Relaxed structures: amorphous Sn67Si25W8 oxide

A learned potential made each cell by melting and quenching, and DFT then relaxed it at 0 K.

A cell of the glass, with its volume free (O69Si8Sn22W3), relaxed in r2SCAN+rVV10:
102
Lattice="11.0256 0 0 0 11.0256 0 0 0 11.0256" pbc="T T T"
O 8.819 1.574 0.046
Sn 6.615 8.02 0.043
O 2.969 7.507 0.062
O 4.052 9.969 0.135
Sn 7.284 4.873 0.17
O 7.505 9.763 0.709
O 4.588 3.577 0.751
O 0.212 6.038 0.809
Si 4.759 0.164 0.87
O 0.277 1.582 0.858
O 0.835 9.145 0.86
O 7.912 6.719 0.989
O 3.597 1.244 1.237
Sn 1.6 4.836 1.37
Si 3.722 7.357 1.455
O 5.307 7.6 1.454
O 9.809 8.201 1.685
Si 3.928 2.696 1.917
O 6.811 4.517 2.028
W 9.963 1.579 2.085
O 9.334 3.249 2.097
O 3.191 5.881 2.07
O 5.601 10.841 2.175
Si 8.67 7.234 2.307
O 2.471 3.272 2.429
O 9.604 10.699 2.392
O 3.161 8.17 2.793
Sn 7.454 10.42 2.76
O 7.988 1.377 2.926
Sn 0.132 9.159 2.876
O 7.639 8.27 3.024
O 5.007 2.586 3.098
O 0.482 4.638 3.186
O 9.417 6.151 3.181
Sn 7.6 3.378 3.391
O 0.027 1.785 3.519
O 1.549 10.353 3.469
O 0.886 7.166 3.553
Si 10.823 5.951 3.954
W 3.027 6.756 4.105
O 4.845 6.717 4.215
Sn 1.409 3.161 4.272
O 2.828 1.704 4.529
O 6.532 9.823 4.507
O 2.709 5.016 4.59
O 10.117 9.139 4.637
Sn 6.455 7.809 4.692
O 8.822 3.889 4.833
Sn 4.655 2.615 5.029
O 6.287 3.765 4.979
O 7.714 6.452 5.081
Sn 2.151 10.872 5.21
O 5.84 1.056 5.411
O 10.721 5.838 5.533
O 2.738 7.587 5.632
O 3.954 10.154 5.624
O 0.755 3.18 6.093
Sn 7.613 4.837 6.202
Si 10.438 9.323 6.213
W 5.675 10.497 6.276
O 5.801 8.47 6.51
O 1.036 9.181 6.465
O 3.872 3.153 6.719
O 9.974 10.829 6.736
O 1.833 0.765 6.885
O 7.419 10.49 6.936
O 5.776 5.429 7.037
Sn 10.983 4.616 7.137
O 9.663 8.309 7.185
O 1.827 5.626 7.423
O 8.972 4.009 7.503
Sn 3.774 4.968 7.469
Sn 2.071 7.72 7.637
Si 8.72 11.018 7.741
O 5.021 0.174 7.844
O 7.884 6.556 7.805
O 3.929 6.941 8.009
Sn 5.955 7.159 8.176
Sn 3.044 0.246 8.283
O 8.167 1.432 8.341
Si 9.301 7.167 8.284
O 10.504 6.102 8.367
O 3.094 9.305 8.546
O 10.946 2.814 8.881
O 8.874 10.226 9.152
Sn 8.961 3.011 9.339
O 4.172 4.539 9.292
O 6.249 8.813 9.314
O 3.25 1.897 9.376
O 0.982 8.145 9.357
O 1.547 0.093 9.768
O 9.131 7.709 9.83
O 6.831 3.351 9.853
Sn 4.889 2.893 9.966
O 6.26 6.255 10.103
Sn 1.252 2.065 10.177
Sn 7.643 0.191 10.334
O 9.094 4.565 10.525
Sn 2.305 9.308 10.496
O 5.741 0.922 10.714
O 1.846 3.802 10.793
Sn 10.782 7.639 10.896

A cell of the glass, with its volume free (O66Si8Sn22W2), relaxed in r2SCAN+rVV10:
98
Lattice="10.7984 0 0 0 10.7984 0 0 0 10.7984" pbc="T T T"
O 4.077 4.272 0.045
O 8.225 0.477 0.333
Sn 6.405 6.285 0.376
O 1.994 6.849 0.387
O 8.358 5.778 0.555
O 10.796 5.187 0.764
Si 0.41 6.746 0.778
O 3.335 9.513 0.784
O 0.294 10.603 0.949
O 7.739 2.987 0.975
O 6.737 7.933 1.413
Sn 6.487 1.422 1.636
Sn 3.464 7.728 1.608
Sn 9.145 4.361 1.659
O 2.53 3.022 1.794
O 5.926 10.37 1.796
Sn 9.541 0.863 1.898
O 10.256 2.736 1.908
O 5.858 5.171 1.92
O 0.136 7.525 2.132
Sn 4.247 4.061 2.211
O 3.148 5.914 2.444
Si 6.223 8.961 2.52
O 5.111 2.339 2.57
O 9.243 9.807 2.642
Sn 0.372 9.369 2.898
O 2.261 8.854 3.02
O 7.968 1.188 3.128
Sn 1.16 2.628 3.087
O 4.739 8.349 3.063
O 0.373 0.72 3.241
O 8.303 5.056 3.364
O 0.533 4.543 3.567
O 7.045 8.991 3.912
Sn 2.141 5.489 4.131
O 3.566 4.089 4.229
Sn 8.414 10.259 4.508
Sn 3.464 9.173 4.588
O 10.418 8.926 4.709
O 4.883 10.509 4.695
O 3.008 7.143 4.915
O 1.559 2.361 5.045
W 8.094 5.218 5.152
O 1.943 10.543 5.163
O 6.328 4.809 5.402
O 9.422 6.537 5.367
O 4.896 2.21 5.536
O 9.757 0.771 5.556
O 8.882 3.717 5.638
Si 5.464 0.753 5.78
O 7.144 0.753 5.77
Sn 3.222 3.12 6.04
Si 9.991 7.963 5.989
W 0.921 0.775 6.235
O 2.183 4.969 6.229
O 8.572 8.98 6.17
O 0.783 7.726 6.588
Sn 8.554 1.979 6.743
O 3.364 8.9 6.688
Sn 2.71 6.846 6.859
O 7.533 6.102 7.019
O 5.741 8.383 7.104
O 2.226 1.62 7.246
O 5.015 0.194 7.255
O 10.525 2.303 7.274
O 0.54 10.247 7.38
Sn 5.937 4.847 7.533
O 7.183 3.188 7.646
Si 4.648 9.452 7.579
O 4.406 3.395 7.8
O 9.572 7.696 7.823
Sn 7.545 8.133 7.764
O 4.279 6.036 7.969
O 10.744 5.334 8.366
Sn 0.501 8.431 8.573
O 8.358 1.313 8.731
O 2.145 7.225 8.72
Sn 0.27 3.416 8.852
O 7.374 9.712 8.976
O 4.196 9.414 9.115
O 2.185 3.931 9.234
Sn 9.196 5.95 9.445
O 7.508 7.058 9.464
O 9.957 10.144 9.49
O 6.379 4.747 9.552
O 1.616 9.89 9.643
Si 8.403 10.722 9.6
Sn 3.914 2.682 9.655
Sn 7.379 2.962 9.721
O 9.205 3.824 9.687
Sn 3.148 5.765 9.809
O 0.43 1.71 9.932
O 3.183 0.958 10.138
Si 0.44 0.156 10.19
O 10.477 7.453 10.248
Si 3.239 10.159 10.156
O 5.756 1.922 10.321
O 4.509 6.96 10.774

A cell of the glass, with its volume free (O67Si8Sn21W3), relaxed in r2SCAN+rVV10:
99
Lattice="10.9155 0 0 0 10.9155 0 0 0 10.9155" pbc="T T T"
Sn 10.084 5.512 0.041
O 9.32 10.019 0.094
O 5.273 10.766 0.217
Si 1.553 9.004 0.325
O 3.37 5.203 0.431
Sn 7.19 7.159 0.389
Sn 7.312 10.352 0.35
W 10.892 2.062 0.458
O 2.715 10.124 0.545
Si 2.366 6.341 0.927
O 7.7 2.712 1.069
O 10.55 3.722 1.06
Si 4.217 9.912 1.124
O 8.483 5.715 1.305
O 0.74 6.102 1.32
O 4.787 8.444 1.331
O 0.607 8.892 1.623
O 10.799 0.765 1.671
O 7.649 8.742 1.651
O 6.19 6.295 1.955
O 7.906 0.289 2.073
Sn 9.637 9.624 2.098
Si 7.418 1.826 2.347
O 2.811 6.856 2.41
O 4.345 10.665 2.544
O 5.859 1.794 2.867
Sn 4.783 7.293 3.024
O 9.624 7.74 2.968
Sn 0.528 6.832 3.196
O 3.506 2.92 3.271
Sn 8.092 6.238 3.263
O 8.373 2.368 3.528
W 4.139 1.27 3.562
O 9.894 5.416 3.783
O 2.42 0.56 3.934
O 1.415 5.158 3.882
O 10.291 10.279 3.911
O 7.164 4.578 4.297
O 6.651 7.148 4.378
O 3.996 8.508 4.37
O 4.341 5.824 4.456
O 1.288 7.999 4.665
Si 7.803 3.145 4.801
Sn 2.999 4.261 4.798
Sn 1.475 10.011 4.811
Sn 10.898 4.265 5.106
O 4.714 1.109 5.247
O 1.479 3.015 5.33
Si 9.633 10.239 5.468
O 8.958 8.771 5.611
O 8.533 0.467 5.721
O 6.719 2.396 5.683
O 9.129 3.447 5.716
Sn 6.028 5.69 5.725
O 4.705 3.825 5.862
Sn 3.156 7.498 5.884
O 8.606 6.205 6.132
O 2.437 5.605 6.239
O 0.16 10.401 6.229
O 2.736 9.53 6.349
Si 5.151 2.324 6.378
Si 8.916 7.655 6.778
O 4.983 7.157 6.881
O 10.71 5.06 6.979
O 3.524 2.088 7.117
O 6.726 4.843 7.373
Sn 7.764 0.719 7.539
Sn 8.722 4.579 7.488
O 5.839 1.728 7.744
O 10.252 7.807 7.727
O 6.218 10.193 7.756
O 2.261 7.419 7.854
O 7.744 7.881 7.88
O 8.335 2.603 8.08
Sn 1.529 5.382 8.055
O 1.11 3.254 8.18
Sn 2.13 9.369 8.25
O 9.187 10.463 8.224
O 1.771 0.444 8.34
Sn 5.846 8.255 8.365
W 2.426 2.107 8.567
O 3.251 4.37 8.648
O 4.065 9.468 8.935
Sn 5.116 0.383 9.117
Sn 9.575 8.894 9.29
O 8.815 4.623 9.578
O 3.857 1.777 9.738
O 7.097 0.864 9.781
O 0.726 5.691 9.784
O 5.754 6.618 9.79
O 0.759 9.31 9.809
Sn 4.662 4.933 9.869
Sn 7.762 2.867 10.024
O 6.864 8.815 10.069
O 9.608 1.807 10.202
O 5.951 3.588 10.182
O 9.14 7.291 10.414
O 1.524 2.075 10.487
O 2.358 7.647 10.871

A cell of the glass, with its volume free (O68Si9Sn22W2), relaxed in r2SCAN+rVV10:
101
Lattice="11.0057 0 0 0 11.0057 0 0 0 11.0057" pbc="T T T"
O 9.882 0.117 0.005
O 3.296 3.077 0.033
O 3.995 0.283 0.066
O 10.895 2.567 0.139
O 6.683 6.881 0.542
O 2.2 9.333 0.474
Si 5.967 5.422 0.773
O 1.518 4.647 0.992
Si 6.374 8.408 1.034
Si 2.787 10.726 1.023
O 7.737 0.451 1.108
O 1.542 0.732 1.063
O 4.406 5.652 1.195
Sn 1.65 2.685 1.349
O 9.683 5.186 1.297
Sn 0.501 6.33 1.432
Sn 9.741 1.47 1.525
O 4.934 8.45 1.748
O 5.518 2.087 1.912
O 8.541 2.94 2.102
O 6.721 4.899 2.146
O 7.501 8.997 2.139
O 10.646 7.86 2.359
W 8.487 4.76 2.523
Si 7.792 10.591 2.478
O 2.098 6.855 2.59
O 3.433 10.625 2.592
O 0.139 2.36 2.778
Sn 4.121 6.982 2.789
O 2.901 2.326 2.9
O 9.323 0.028 3.015
O 8.513 6.462 3.241
Sn 4.992 0.936 3.369
O 0.379 5.157 3.424
O 6.8 0.101 3.634
Si 10.813 8.408 3.828
O 0.673 9.832 3.944
O 3.673 5.327 4.083
O 5.828 6.8 4.065
O 8.898 4.131 4.345
O 3.334 7.971 4.404
Si 2.713 2.22 4.491
Sn 10.855 3.511 4.46
Sn 1.821 6.048 4.52
O 9.37 8.867 4.52
Sn 2.819 9.857 4.496
Sn 7.677 7.575 4.65
O 4.296 2.257 4.94
O 2.127 0.767 5.044
O 0.502 7.527 5.024
O 4.667 10.653 4.97
Sn 10.114 10.833 5.012
O 1.827 3.434 5.056
O 6.526 4.167 5.074
O 10.119 1.834 5.293
Sn 5.119 5.469 5.456
Si 7.965 4.586 5.709
O 6.684 8.73 5.799
O 8.174 6.157 5.926
O 8.444 0.097 6.141
O 10.909 4.598 6.158
Sn 6.447 10.563 6.298
O 2.168 6.173 6.531
O 2.377 9.402 6.474
O 6.369 1.517 6.612
O 4.02 4.245 6.805
O 0.043 10.642 6.769
O 8.322 3.671 6.974
Sn 8.981 1.858 7.055
Sn 4.555 2.165 7.078
Sn 1.21 7.849 7.074
Sn 1.908 0.234 7.306
O 2.483 2.218 7.312
O 5.85 5.8 7.306
Sn 1.258 3.863 7.362
O 10.371 7.33 7.614
O 4.018 0.27 7.811
O 10.835 2.404 7.946
Si 4.899 4.801 8.17
O 6.562 10.103 8.295
O 5.111 3.232 8.722
O 8.872 1.091 8.899
O 1.353 8.446 8.969
O 1.533 4.621 9.1
O 1.477 0.27 9.224
O 4.264 5.68 9.336
O 8.328 6.358 9.259
W 9.625 7.458 9.296
O 3.892 8.692 9.548
Sn 4.92 10.36 9.452
Sn 10.855 1.243 9.629
O 8.953 9.113 9.551
O 6.181 1.02 9.92
Sn 7.882 10.764 10.072
Si 2.439 8.36 10.182
Sn 2.856 5.045 10.527
O 10.641 6.989 10.702
O 6.154 4.163 10.816
O 6.406 9.461 10.804
O 2.241 6.911 10.913
Sn 5.205 2.38 10.985

A cell of the glass, with its volume free (O69Si8Sn22W3), relaxed in r2SCAN+rVV10:
102
Lattice="10.9729 0 0 0 10.9729 0 0 0 10.9729" pbc="T T T"
O 7.846 2.255 0.019
Sn 6.688 3.73 0.177
O 9.742 5.794 0.184
Sn 6.292 9.665 0.16
O 1.507 5.077 0.426
O 4.029 6.163 0.397
O 7.635 8.102 0.415
O 6.925 5.657 0.637
O 5.057 0.067 0.808
O 0.333 2.404 1.059
O 3.217 3.174 1.269
O 2.694 8.375 1.31
O 7.72 10.677 1.29
O 2.39 0.305 1.832
Si 9.629 5.491 1.793
O 5.965 3.287 1.936
O 5.404 8.291 1.895
Sn 1.366 3.79 1.998
O 9.013 4.021 2.089
O 0.086 8.214 2.115
Sn 6.966 7.13 2.193
Sn 1.125 9.884 2.168
O 10.275 10.908 2.216
Sn 3.779 7.048 2.456
Sn 4.282 0.228 2.591
O 0.097 5.459 2.578
O 8.791 6.586 2.619
W 8.599 0.035 2.778
O 2.927 5.213 2.834
Sn 4.389 3.794 2.919
O 8.259 1.824 2.991
O 8.088 9.127 3.227
O 5.464 6.061 3.275
Si 8.441 3.37 3.478
O 6.141 0.301 3.57
O 3.867 1.939 3.692
O 1.286 3.035 3.774
Sn 0.385 7.18 3.76
O 3.884 9.636 3.781
O 7.346 4.336 4.08
O 2.465 7.516 4.09
O 1.217 9.698 4.182
O 9.541 3.129 4.701
Si 2.652 9.117 4.684
O 9.062 10.795 4.736
O 7.276 7.258 4.835
O 4.672 4.04 4.905
O 9.93 7.948 4.972
W 8.17 8.793 5.099
Si 6.237 0.413 5.192
Sn 0.437 3.843 5.324
Sn 6.176 5.392 5.272
O 0.193 5.82 5.265
O 7.229 1.6 5.625
O 6.767 9.875 5.61
Sn 3.738 2.405 5.728
O 4.822 0.658 5.978
Sn 9.148 1.567 6.13
O 2.909 9.19 6.246
O 2.207 3.705 6.264
O 5.148 6.832 6.294
O 0.02 2.352 6.647
O 2.393 1.062 6.774
O 8.533 5.582 6.758
Sn 10.106 6.817 6.883
O 8.683 8.642 6.907
O 6.384 4.378 6.967
O 0.524 8.185 7.306
O 5.171 9.355 7.581
Sn 3.522 10.557 7.57
O 9.047 0.305 7.69
O 4.069 2.855 7.7
O 8.625 2.942 7.654
Si 7.846 4.387 7.655
O 0.018 5.341 7.841
W 5.195 7.605 7.924
Sn 1.708 2.629 7.954
O 6.472 1.842 8.532
O 6.769 7.143 8.605
O 3.784 6.786 8.688
Sn 9.125 9.496 8.704
Si 4.945 2.084 8.825
Si 0.998 8.587 8.786
O 2.488 9.298 8.949
O 2.205 4.347 9.026
O 9.404 7.442 8.995
O 4.192 0.678 9.1
Sn 8.264 1.451 9.251
O 7.705 4.715 9.291
O 10.928 9.618 9.457
O 7.561 10.331 9.615
O 1.475 1.678 9.654
O 10.566 3.467 9.709
Sn 0.389 5.298 9.744
O 1.3 7.272 9.787
O 5.038 8.576 10.007
O 4.958 3.309 10.053
Sn 8.038 6.557 10.126
O 9.949 0.965 10.186
Sn 3.233 7.854 10.416
Si 0.087 2.102 10.461
Sn 3.319 4.41 10.65

A cell of the glass, with its volume free (O69Si8Sn22W3), relaxed in r2SCAN+rVV10:
102
Lattice="11.3197 0 0 0 11.3197 0 0 0 11.3197" pbc="T T T"
O 5.679 2.001 0.104
O 6.476 6.796 0.07
O 3.283 6.971 0.328
Si 7.049 8.297 0.3
Sn 2.857 0.933 0.431
O 5.11 4.484 0.498
Sn 10.18 7.678 0.565
O 1.522 10.823 0.635
O 10.641 9.596 0.757
O 9.72 5.661 1.038
O 5.834 9.122 0.999
Si 1.84 7.102 1.05
O 7.189 0.184 1.189
Si 5.044 2.979 1.233
Sn 4.896 6.326 1.155
O 3.478 2.561 1.341
O 8.35 8.262 1.289
O 1.312 5.694 1.601
O 4.28 11.182 1.697
O 10.897 0.699 1.799
O 1.728 8.344 2.07
W 5.936 10.675 2.093
O 10.988 3.338 2.336
Sn 0.637 9.997 2.278
O 5.909 3.047 2.588
O 10.494 7.367 2.644
Si 10.35 1.928 2.708
O 8.751 2.031 2.676
Sn 11.005 5.293 2.697
O 4.961 7.125 2.907
O 7.768 6.581 3.329
Sn 8.742 8.283 3.34
O 6.891 9.496 3.325
O 10.207 9.85 3.377
O 5.952 0.433 3.738
O 3.786 4.993 3.719
O 1.578 10.961 3.74
Sn 7.16 2.071 3.8
O 2.101 2.303 3.869
O 10.916 1.319 4.249
O 1.029 5.16 4.211
Si 4.544 6.316 4.264
Si 1.296 1.05 4.467
O 9.78 5.124 4.487
Sn 7.613 5.372 4.834
Sn 2.55 3.931 4.881
O 8.157 0.557 4.96
O 3.408 7.289 5.045
O 7.382 3.465 5.128
Sn 9.829 10.824 5.063
O 8.573 9.105 5.198
O 5.781 6.083 5.258
Sn 6.851 10.298 5.273
O 5.024 9.749 5.632
O 0.714 7.327 5.769
Sn 11.202 5.358 5.886
O 1.586 1.03 6.037
O 3.997 3.786 6.248
O 11.108 10.401 6.384
O 8.467 6.142 6.476
W 2.32 7.723 6.459
O 1.333 4.187 6.559
O 2.783 9.486 6.679
Si 4.288 10.154 7.03
O 7.464 10.541 7.16
O 4.434 0.429 7.282
O 2.973 6.453 7.473
Si 1.335 1.109 7.625
O 10.616 5.794 7.762
O 9.701 8.342 7.857
Sn 3.599 4.503 8.013
O 11.268 1.909 8.082
W 8.703 6.864 8.103
O 7.141 7.676 8.176
Sn 11.278 9.686 8.205
O 2.427 2.177 8.28
O 1.146 8.018 8.296
O 4.843 9.327 8.305
O 1.437 11.016 8.404
O 5.188 5.547 8.701
Sn 6.743 9.662 8.726
Sn 4.888 1.311 9.018
O 6.753 2.436 8.971
O 8.057 5.273 9.121
O 1.987 4.846 9.268
Sn 0.541 6.313 9.299
Sn 0.946 3.054 9.39
O 4.346 3.217 9.42
O 10.237 10.479 9.629
O 6.437 0.047 9.747
Sn 6.175 4.241 9.752
O 9.8 6.85 9.987
O 3.678 0.296 10.148
O 11.016 4.445 10.092
O 7.661 8.992 10.33
Sn 7.51 1.498 10.707
Sn 9.195 4.745 10.711
O 9.442 1.586 10.861
O 1.064 1.797 10.921
Sn 10.949 0.24 11.117
O 0.778 7.358 11.064
O 7.63 3.661 11.161
